Relaxed structures from a DFT study of these cases:
- F in place of one Ti atom 2.2 Å below the Ti(0001) surface
- F in place of one Ti atom 4.5 Å below the Ti(0001) surface

They can include metastable forms, forms that only their symmetry keeps from distorting, and reference structures, such as a clean host or a free molecule. Many lattices were held, and may come from another functional. Learned potentials proposed many of the starting structures, and made any amorphous part.

A slab (1 F and 41 Ti atoms), relaxed in rev-vdW-DF2 with the first 14 atoms held:
42
Lattice="7.7096 0 0 -3.8548 6.6767 0 0 0 25" pbc="T T F"
Ti 6.058 0.318 5.5
Ti 1.101 1.272 5.5
Ti 3.855 2.225 5.5
Ti -1.101 3.179 5.5
Ti 1.652 4.133 5.5
Ti 4.405 5.087 5.5
Ti -0.551 6.041 5.5
Ti 4.406 0.636 7.805
Ti -0.551 1.59 7.805
Ti 2.203 2.543 7.805
Ti 4.956 3.497 7.805
Ti 0 4.451 7.805
Ti 2.753 5.405 7.805
Ti -2.203 6.359 7.805
Ti 1.11 1.284 10.138
Ti 3.86 2.224 10.141
Ti -1.105 3.174 10.129
Ti -0.567 6.036 10.133
Ti 6.059 0.291 10.15
Ti 1.672 4.144 10.156
Ti 4.389 5.101 10.16
Ti 4.42 0.631 12.402
Ti -0.576 1.558 12.414
Ti 2.176 2.557 12.431
Ti 4.963 3.537 12.413
Ti 0.035 4.435 12.408
Ti -2.211 6.354 12.425
Ti 2.757 5.399 12.569
Ti 3.822 2.23 14.698
Ti -1.05 3.148 14.725
Ti -0.55 5.998 14.714
Ti 6.055 0.331 14.82
Ti 1.065 1.271 14.786
Ti 4.379 5.095 14.847
Ti 1.657 4.157 14.862
Ti 4.983 3.393 16.834
Ti 4.325 0.665 16.896
Ti -0.068 4.501 16.935
Ti -2.131 6.38 16.92
Ti -0.51 1.632 16.965
Ti 2.259 2.512 16.956
F 0.646 2.995 18.17

A slab (1 F and 41 Ti atoms), relaxed in rev-vdW-DF2 with the first 14 atoms held:
42
Lattice="7.7096 0 0 -3.8548 6.6767 0 0 0 25" pbc="T T F"
Ti 6.058 0.318 5.5
Ti 1.101 1.272 5.5
Ti 3.855 2.225 5.5
Ti -1.101 3.179 5.5
Ti 1.652 4.133 5.5
Ti 4.405 5.087 5.5
Ti -0.551 6.041 5.5
Ti 4.406 0.636 7.805
Ti -0.551 1.59 7.805
Ti 2.203 2.543 7.805
Ti 4.956 3.497 7.805
Ti 0 4.451 7.805
Ti 2.753 5.405 7.805
Ti -2.203 6.359 7.805
Ti 1.104 1.282 10.143
Ti 3.857 2.217 10.14
Ti -1.095 3.172 10.126
Ti 1.679 4.144 10.149
Ti -0.567 6.043 10.139
Ti 6.054 0.294 10.157
Ti 4.394 5.104 10.152
Ti 4.417 0.627 12.422
Ti -0.571 1.56 12.427
Ti 2.174 2.552 12.423
Ti 4.964 3.531 12.394
Ti 0.028 4.456 12.392
Ti -2.21 6.348 12.446
Ti 2.771 5.397 12.557
Ti 3.883 2.267 14.687
Ti -1.063 3.151 14.698
Ti 6.071 0.319 14.826
Ti 1.079 1.215 14.801
Ti 1.638 4.17 14.797
Ti 4.406 5.079 14.849
Ti -0.58 6.021 14.774
Ti 2.261 2.52 16.842
Ti 4.287 0.688 16.885
Ti 5.022 3.42 16.882
Ti -0.082 4.441 16.896
Ti -0.539 1.611 17.001
Ti -2.224 6.364 17.063
F 0.309 0.418 18.361

A slab (1 F and 41 Ti atoms), relaxed in rev-vdW-DF2 with the first 14 atoms held:
42
Lattice="7.7096 0 0 -3.8548 6.6767 0 0 0 25" pbc="T T F"
Ti 6.058 0.318 5.5
Ti 1.101 1.272 5.5
Ti 3.855 2.225 5.5
Ti -1.101 3.179 5.5
Ti 1.652 4.133 5.5
Ti 4.405 5.087 5.5
Ti -0.551 6.041 5.5
Ti 4.406 0.636 7.805
Ti -0.551 1.59 7.805
Ti 2.203 2.543 7.805
Ti 4.956 3.497 7.805
Ti 0 4.451 7.805
Ti 2.753 5.405 7.805
Ti -2.203 6.359 7.805
Ti 1.103 1.276 10.14
Ti 3.867 2.213 10.133
Ti -1.095 3.178 10.128
Ti -0.565 6.04 10.138
Ti 6.054 0.295 10.16
Ti 1.676 4.147 10.15
Ti 4.386 5.098 10.155
Ti 4.413 0.63 12.425
Ti -0.588 1.574 12.411
Ti 2.2 2.56 12.403
Ti 4.954 3.535 12.406
Ti 0.042 4.443 12.416
Ti -2.2 6.328 12.43
Ti 2.756 5.41 12.569
Ti 1.118 1.239 14.694
Ti 3.895 2.246 14.713
Ti -1.093 3.236 14.722
Ti 6.071 0.292 14.845
Ti 1.646 4.125 14.827
Ti -0.528 6.003 14.785
Ti 4.389 5.075 14.855
Ti -0.47 1.669 16.835
Ti 4.352 0.681 16.915
Ti 2.219 2.451 16.896
Ti 4.945 3.412 16.932
Ti -0.057 4.461 16.973
Ti -2.207 6.421 16.952
F -1.815 4.782 18.169

A slab (1 F and 41 Ti atoms), relaxed in rev-vdW-DF2 with the first 14 atoms held:
42
Lattice="7.7096 0 0 -3.8548 6.6767 0 0 0 25" pbc="T T F"
Ti 6.058 0.318 5.5
Ti 1.101 1.272 5.5
Ti 3.855 2.225 5.5
Ti -1.101 3.179 5.5
Ti 1.652 4.133 5.5
Ti 4.405 5.087 5.5
Ti -0.551 6.041 5.5
Ti 4.406 0.636 7.805
Ti -0.551 1.59 7.805
Ti 2.203 2.543 7.805
Ti 4.956 3.497 7.805
Ti 0 4.451 7.805
Ti 2.753 5.405 7.805
Ti -2.203 6.359 7.805
Ti 1.093 1.265 10.118
Ti -1.064 3.184 10.144
Ti 4.389 5.088 10.127
Ti 6.051 0.309 10.174
Ti 3.852 2.199 10.153
Ti 1.646 4.156 10.152
Ti -0.549 6.026 10.188
Ti 4.413 0.628 12.448
Ti -0.531 1.555 12.426
Ti 2.127 2.55 12.404
Ti 4.987 3.518 12.374
Ti -2.232 6.37 12.373
Ti -0.022 4.47 12.481
Ti 2.816 5.339 12.484
F 4.175 0.488 14.627
Ti 3.867 2.517 14.677
Ti -1.019 3.009 14.701
Ti 6.207 0.229 14.754
Ti 1.652 4.07 14.766
Ti -2.858 5.13 14.835
Ti 1.288 1.15 14.887
Ti 4.02 0.553 16.701
Ti -0.297 4.603 16.669
Ti 2.863 5.34 16.811
Ti -0.569 1.498 16.93
Ti 4.998 3.421 16.914
Ti 2.177 2.5 16.982
Ti -2.281 6.397 17.44

A slab (1 F and 41 Ti atoms), relaxed in rev-vdW-DF2 with the first 14 atoms held:
42
Lattice="7.7096 0 0 -3.8548 6.6767 0 0 0 25" pbc="T T F"
Ti 6.058 0.318 5.5
Ti 1.101 1.272 5.5
Ti 3.855 2.225 5.5
Ti -1.101 3.179 5.5
Ti 1.652 4.133 5.5
Ti 4.405 5.087 5.5
Ti -0.551 6.041 5.5
Ti 4.406 0.636 7.805
Ti -0.551 1.59 7.805
Ti 2.203 2.543 7.805
Ti 4.956 3.497 7.805
Ti 0 4.451 7.805
Ti 2.753 5.405 7.805
Ti -2.203 6.359 7.805
Ti 1.092 1.258 10.088
Ti -1.044 3.214 10.143
Ti 1.635 4.143 10.139
Ti 4.391 5.09 10.11
Ti 6.035 0.327 10.158
Ti 3.871 2.177 10.175
Ti -0.505 6.04 10.215
Ti 4.988 3.535 12.349
Ti -2.229 6.396 12.327
Ti -0.538 1.55 12.385
Ti 2.107 2.535 12.38
Ti 2.792 5.334 12.421
Ti 4.404 0.593 12.616
Ti -0.048 4.503 12.596
Ti 3.864 2.518 14.632
Ti 6.239 0.154 14.717
Ti -1.099 2.871 14.684
Ti 1.706 4.129 14.714
Ti 1.415 1.263 14.816
Ti 4.754 5.071 14.784
F -1.352 6.21 15.586
Ti 4.114 0.667 16.339
Ti -0.281 4.569 16.409
Ti -0.502 1.445 16.897
Ti 2.826 5.322 16.895
Ti 2.175 2.572 16.993
Ti 4.977 3.45 16.997
Ti -2.334 6.374 17.441

A slab (1 F and 41 Ti atoms), relaxed in rev-vdW-DF2 with the first 14 atoms held:
42
Lattice="7.7096 0 0 -3.8548 6.6767 0 0 0 25" pbc="T T F"
Ti 6.058 0.318 5.5
Ti 1.101 1.272 5.5
Ti 3.855 2.225 5.5
Ti -1.101 3.179 5.5
Ti 1.652 4.133 5.5
Ti 4.405 5.087 5.5
Ti -0.551 6.041 5.5
Ti 4.406 0.636 7.805
Ti -0.551 1.59 7.805
Ti 2.203 2.543 7.805
Ti 4.956 3.497 7.805
Ti 0 4.451 7.805
Ti 2.753 5.405 7.805
Ti -2.203 6.359 7.805
Ti 6.027 0.343 10.142
Ti 1.091 1.238 10.14
Ti 3.866 2.195 10.129
Ti -1.062 3.199 10.133
Ti 1.644 4.154 10.134
Ti 4.401 5.103 10.137
Ti -0.551 6.035 10.187
Ti 2.218 2.58 12.34
Ti 4.935 3.494 12.35
Ti -0.594 1.593 12.422
Ti 2.751 5.436 12.398
Ti 4.38 0.564 12.543
Ti -0.034 4.482 12.538
Ti -2.141 6.341 12.509
Ti 1.152 1.401 14.63
Ti 3.944 2.189 14.717
Ti -1.265 3.166 14.712
Ti 1.603 4.044 14.742
Ti 4.302 5.092 14.704
Ti 6.184 0.243 14.842
Ti -0.54 6.028 15.128
Ti 0.692 0.078 16.753
Ti 0.078 2.945 16.791
Ti 2.525 2.349 16.864
Ti 4.846 3.869 16.91
Ti 5.25 1.237 17.022
Ti 2.325 5.193 17.06
F 1.564 6.456 18.381

A slab (1 F and 41 Ti atoms), relaxed in rev-vdW-DF2 with the first 14 atoms held:
42
Lattice="7.7096 0 0 -3.8548 6.6767 0 0 0 25" pbc="T T F"
Ti 6.058 0.318 5.5
Ti 1.101 1.272 5.5
Ti 3.855 2.225 5.5
Ti -1.101 3.179 5.5
Ti 1.652 4.133 5.5
Ti 4.405 5.087 5.5
Ti -0.551 6.041 5.5
Ti 4.406 0.636 7.805
Ti -0.551 1.59 7.805
Ti 2.203 2.543 7.805
Ti 4.956 3.497 7.805
Ti 0 4.451 7.805
Ti 2.753 5.405 7.805
Ti -2.203 6.359 7.805
Ti 1.075 1.246 10.148
Ti 3.854 2.21 10.093
Ti 1.647 4.143 10.133
Ti 4.424 5.073 10.116
Ti -0.548 6.067 10.11
Ti 6.07 0.349 10.181
Ti -1.101 3.175 10.152
Ti 4.354 0.653 12.407
Ti 2.205 2.493 12.357
Ti 4.852 3.446 12.402
Ti -0.004 4.478 12.352
Ti 2.767 5.348 12.435
Ti -2.247 6.24 12.399
F 0.417 2.731 13.537
Ti 5.915 0.119 14.823
Ti 0.979 1.086 14.792
Ti 3.784 2.124 14.799
Ti -1.289 3.055 14.791
Ti -0.728 5.976 14.763
Ti 1.571 4.053 14.853
Ti 4.283 4.977 14.902
Ti 4.29 0.513 16.948
Ti -0.672 1.464 16.882
Ti 2.107 2.41 16.914
Ti -0.152 4.377 16.892
Ti 4.861 3.373 17.035
Ti -2.312 6.276 17.042
Ti 2.629 5.294 17.073

A slab (1 F and 41 Ti atoms), relaxed in rev-vdW-DF2 with the first 14 atoms held:
42
Lattice="7.7096 0 0 -3.8548 6.6767 0 0 0 25" pbc="T T F"
Ti 6.058 0.318 5.5
Ti 1.101 1.272 5.5
Ti 3.855 2.225 5.5
Ti -1.101 3.179 5.5
Ti 1.652 4.133 5.5
Ti 4.405 5.087 5.5
Ti -0.551 6.041 5.5
Ti 4.406 0.636 7.805
Ti -0.551 1.59 7.805
Ti 2.203 2.543 7.805
Ti 4.956 3.497 7.805
Ti 0 4.451 7.805
Ti 2.753 5.405 7.805
Ti -2.203 6.359 7.805
Ti 6.053 0.296 10.119
Ti 1.106 1.198 10.122
Ti 3.851 2.229 10.11
Ti -1.166 3.173 10.112
Ti 1.68 4.173 10.088
Ti 4.405 5.081 10.106
Ti -0.559 6.047 10.119
F 0.513 2.827 11.351
Ti 2.863 5.454 12.446
Ti 4.398 0.763 12.453
Ti 2.317 2.633 12.517
Ti 4.941 3.539 12.487
Ti 0.119 4.613 12.505
Ti -2.129 6.316 12.475
Ti 6.153 0.483 14.677
Ti 1.229 1.359 14.765
Ti -1.002 3.368 14.777
Ti 1.723 4.252 14.817
Ti 4.529 5.211 14.848
Ti -0.421 6.194 14.831
Ti 3.983 2.363 14.882
Ti -0.465 1.708 16.829
Ti 2.821 5.571 16.899
Ti 4.573 0.732 16.988
Ti 2.269 2.648 16.954
Ti 5.096 3.635 17.012
Ti 0.075 4.569 17.013
Ti -2.083 6.504 16.993
